Relaxed surfaces of MnO2 (Fd-3m)

Miller indices refer to the conventional cell with roughly a = 8.0 Å. A slab's termination, or an adsorbate's site, needn't be the most stable one. Unless it was free, the lattice is the bulk crystal's, which may come from another functional.

A (100) slab (16 Mn and 32 O atoms), relaxed in r2SCAN:
48
Lattice="5.6626 0 0 0 5.6626 0 0 0 28.5547" pbc="T T F"
O 3.062 0.009 7.137
O 5.431 5.653 7.136
Mn 4.259 1.312 7.396
O 3.006 2.827 7.388
O 5.487 2.836 7.388
Mn 4.234 4.35 7.396
O 4.243 1.557 9.189
Mn 0.024 2.815 9.238
Mn 2.807 2.848 9.239
O 4.25 4.105 9.189
O 1.418 1.563 9.37
O 1.413 4.099 9.37
O 0.158 2.831 11.15
O 2.673 2.831 11.15
Mn 1.405 1.419 11.271
Mn 1.426 4.244 11.271
O 2.678 0.001 11.382
O 0.154 5.662 11.382
O 1.417 1.262 13.16
O 1.414 4.4 13.16
Mn 5.662 0.012 13.274
Mn 2.832 5.651 13.274
O 4.246 1.262 13.388
O 4.248 4.401 13.388
O 2.985 0.001 15.167
O 5.509 5.661 15.167
Mn 4.259 1.415 15.281
Mn 4.235 4.248 15.281
O 2.985 2.83 15.394
O 5.509 2.833 15.394
O 4.246 1.569 17.172
O 4.248 4.093 17.172
Mn 0.003 2.821 17.284
Mn 2.828 2.842 17.284
O 1.416 1.574 17.405
O 1.415 4.089 17.405
O 0.148 2.834 19.185
O 2.684 2.829 19.185
Mn 1.399 1.44 19.316
Mn 1.432 4.223 19.316
O 2.69 0.004 19.366
O 0.142 5.659 19.366
Mn 5.559 0.013 21.159
O 1.42 1.241 21.167
O 1.411 4.422 21.167
Mn 2.935 5.65 21.159
O 4.238 1.185 21.418
O 4.256 4.479 21.418

A (110) slab (16 Mn and 32 O atoms), relaxed in r2SCAN:
48
Lattice="5.6626 0 0 0 8.0265 0 0 0 25.6279" pbc="T T F"
O 0.024 3.318 6.98
O 1.471 0.79 7.246
O 4.235 0.799 7.256
Mn 0.023 1.62 7.428
Mn 2.844 0.287 8.485
O 5.662 5.91 8.628
Mn 0.003 3.955 8.706
O 2.833 6.17 8.658
O 0.031 2.16 9.048
O 1.581 0 9.928
O 4.085 0.003 9.935
Mn 1.427 6.149 9.901
Mn 4.229 6.142 9.871
O 1.283 4.234 9.994
O 4.387 4.224 9.99
O 0 6.038 11.171
O 2.832 6.247 11.171
Mn 2.826 0.105 11.357
Mn 0.007 4.173 11.419
O 2.834 2.007 11.527
O 0.001 2.262 11.573
O 1.581 0.236 12.806
O 4.085 0.236 12.805
Mn 1.424 2.117 12.794
Mn 4.243 2.117 12.817
O 1.267 4.049 12.805
O 4.399 4.049 12.806
O 0.004 2.262 14.038
O 2.833 2.007 14.084
Mn 5.659 4.173 14.192
Mn 2.84 0.105 14.254
O 0.003 6.038 14.44
O 2.833 6.247 14.44
O 1.278 4.224 15.622
O 4.382 4.234 15.616
O 1.581 0.003 15.676
O 4.084 0 15.684
Mn 1.436 6.142 15.74
Mn 4.238 6.149 15.71
O 5.633 2.16 16.563
Mn 5.661 3.955 16.905
O 0.003 5.91 16.983
O 2.832 6.169 16.953
Mn 2.821 0.287 17.126
Mn 5.642 1.62 18.183
O 1.43 0.798 18.354
O 4.194 0.79 18.366
O 5.642 3.318 18.63

A (311) slab (40 Mn and 80 O atoms, net moment 2 μB), relaxed in r2SCAN with the first 44 atoms held:
120
Lattice="9.8229 0 0 -3.2944 10.849 0 0 0 26.3551" pbc="T T F"
O 4.825 1.609 10.956
O 4.1 4.023 10.96
O 3.178 7.033 10.956
O 2.453 9.447 10.96
Mn 5.735 3.193 11.453
Mn 4.088 8.617 11.453
O 2.645 2.262 12.034
O 7.37 2.376 11.967
O 6.644 4.787 11.97
O 0.998 7.687 12.034
O 5.723 7.8 11.967
O 4.997 10.212 11.97
O 1.734 4.949 12.231
O 0.086 10.374 12.231
Mn 4.103 1.231 12.68
Mn 3.273 3.93 12.675
Mn 8.197 3.946 12.665
Mn 2.456 6.656 12.68
Mn 1.626 9.354 12.675
Mn 6.55 9.37 12.665
O 4.826 2.928 13.108
O 3.179 8.352 13.108
O 5.561 0.187 13.304
O 3.914 5.612 13.304
O 0.836 0.076 13.375
O -0.086 3.086 13.371
O -0.811 5.501 13.375
O -1.734 8.511 13.371
Mn 0.824 4.671 13.868
Mn -0.824 10.095 13.868
O 3.379 0.841 14.385
O 7.557 3.74 14.449
O 2.459 3.854 14.382
O 1.732 6.265 14.385
O 5.909 9.165 14.449
O 0.811 9.278 14.382
O 8.292 1.002 14.646
O 6.645 6.427 14.646
Mn -0.809 2.709 15.095
Mn -1.639 5.407 15.09
Mn 3.286 5.423 15.08
Mn -2.456 8.134 15.095
Mn -3.286 10.832 15.09
Mn 1.639 10.848 15.08
O 5.841 6.209 6.638
O 1.075 4.764 7.202
O -0.591 10.171 7.22
O 1.719 1.98 7.387
O 0.077 7.433 7.404
Mn 8.014 0.932 7.877
Mn 3.224 0.881 7.95
Mn 2.349 3.753 7.971
Mn 1.602 6.29 7.972
Mn 6.581 6.442 7.985
Mn 0.722 9.205 7.956
O 1.501 10.817 8.119
O 3.094 5.368 8.262
O 9.715 0.09 8.529
O 3.874 2.647 8.457
O 8.991 2.571 8.544
O 8.046 5.553 8.469
O 7.319 7.987 8.474
O 2.238 8.074 8.472
Mn 0.752 1.688 8.973
Mn -0.815 7.159 9.002
O 2.441 0.876 9.565
O 1.693 3.297 9.577
O 5.857 6.197 9.584
O 0.76 6.311 9.576
O 0.048 8.74 9.575
O 7.487 0.765 9.76
O 6.645 3.473 9.794
O 4.994 8.89 9.798
Mn 8.179 2.427 10.258
Mn 3.3 2.471 10.262
Mn 7.371 5.133 10.305
Mn 1.672 7.903 10.272
Mn 6.519 7.909 10.295
Mn 5.703 10.613 10.269
O -1.754 6.872 10.64
O -0.088 1.443 10.667
O -1.006 4.152 10.855
O -2.644 9.537 10.854
O -0.072 4.404 15.504
O -1.717 9.832 15.509
O 0.687 1.674 15.659
O 4.832 4.577 15.743
O -0.972 7.095 15.686
O 3.215 9.979 15.702
O 5.769 1.527 15.767
O 4.107 6.967 15.792
Mn 7.419 0.753 16.299
Mn 5.721 6.138 16.294
O 7.353 5.294 16.747
O 8.309 2.324 16.771
O 2.659 5.229 16.813
O 6.683 7.737 16.786
O 1.061 10.571 16.804
O 5.745 10.75 16.759
O 3.383 2.439 16.974
O 1.742 7.878 17.085
Mn 0.218 1.506 17.422
Mn -1.521 6.857 17.415
Mn 2.629 9.551 17.362
Mn 4.927 1.448 17.524
Mn 4.13 4.137 17.516
Mn 3.302 6.89 17.584
O 6.512 0.406 17.926
O -0.186 5.778 17.941
O 5.51 3.085 18.044
O 4.858 5.855 17.956
O 3.886 8.574 18.055
O 1.537 0.666 18.162
O 0.862 2.9 18.224
Mn 0.811 7.085 18.438
O -0.751 8.046 18.448
Mn 2.549 2.182 18.553
O 3.93 1.198 19.032
O 3.182 3.747 19.036
O 2.331 6.704 19.154

A (111) slab (24 Mn and 48 O atoms), relaxed in r2SCAN:
72
Lattice="5.6626 0 0 0 9.8229 0 0 0 28.161" pbc="T T F"
Mn 5.654 8.198 7.284
O 1.322 7.442 8.342
O 4.392 7.487 8.263
O 5.644 9.729 8.345
O 4.067 2.584 8.428
O 2.824 4.736 8.428
O 2.825 0.028 8.453
O 1.439 2.495 8.533
O 0.006 4.944 8.459
Mn 2.815 1.736 9.39
Mn 1.446 4.072 9.382
Mn 4.24 4.102 9.446
Mn 0.052 6.523 9.472
Mn 1.432 9.046 9.483
Mn 4.234 9.094 9.464
O 2.829 3.297 10.426
O 5.662 8.216 10.373
O 4.089 0.736 10.546
O 1.266 5.681 10.542
O 4.427 5.697 10.529
O 2.839 8.389 10.526
O 1.568 0.717 10.553
O 5.659 3.507 10.564
Mn 2.82 0.028 11.778
Mn 0.002 4.938 11.756
O 2.833 1.484 12.975
O 1.27 4.219 12.981
O 4.407 4.223 12.986
O 0.012 6.404 12.994
O 1.573 9.124 12.997
O 4.097 9.131 12.995
O 0.001 1.668 13.112
O 2.839 6.593 13.117
Mn 4.249 0.848 14.09
Mn 1.418 0.859 14.071
Mn 0.016 3.314 14.067
Mn 1.425 5.758 14.089
Mn 4.257 5.773 14.072
Mn 2.848 8.216 14.094
O 2.833 0.04 15.049
O 0.008 4.937 15.044
O 0.002 0.224 15.186
O 1.266 2.4 15.166
O 4.405 2.406 15.164
O 2.843 5.126 15.168
O 1.576 7.308 15.176
O 4.102 7.312 15.18
Mn 5.652 1.679 16.383
Mn 2.833 6.593 16.405
O 1.258 0.972 17.615
O 4.399 0.99 17.608
O 0.008 3.141 17.635
O 1.595 5.833 17.633
O 4.098 5.849 17.62
O 2.828 8.023 17.597
O 5.661 8.234 17.735
O 2.83 3.315 17.788
Mn 1.403 2.436 18.697
Mn 4.263 2.485 18.678
Mn 2.883 5.008 18.689
Mn 1.409 7.429 18.715
Mn 4.278 7.458 18.779
Mn 5.646 9.795 18.771
O 4.271 9.036 19.628
O 5.656 1.68 19.708
O 2.838 6.586 19.702
O 5.656 6.795 19.733
O 1.237 8.947 19.733
O 2.813 1.802 19.816
O 4.154 4.088 19.819
O 1.562 4.044 19.899
Mn 2.823 3.332 20.877
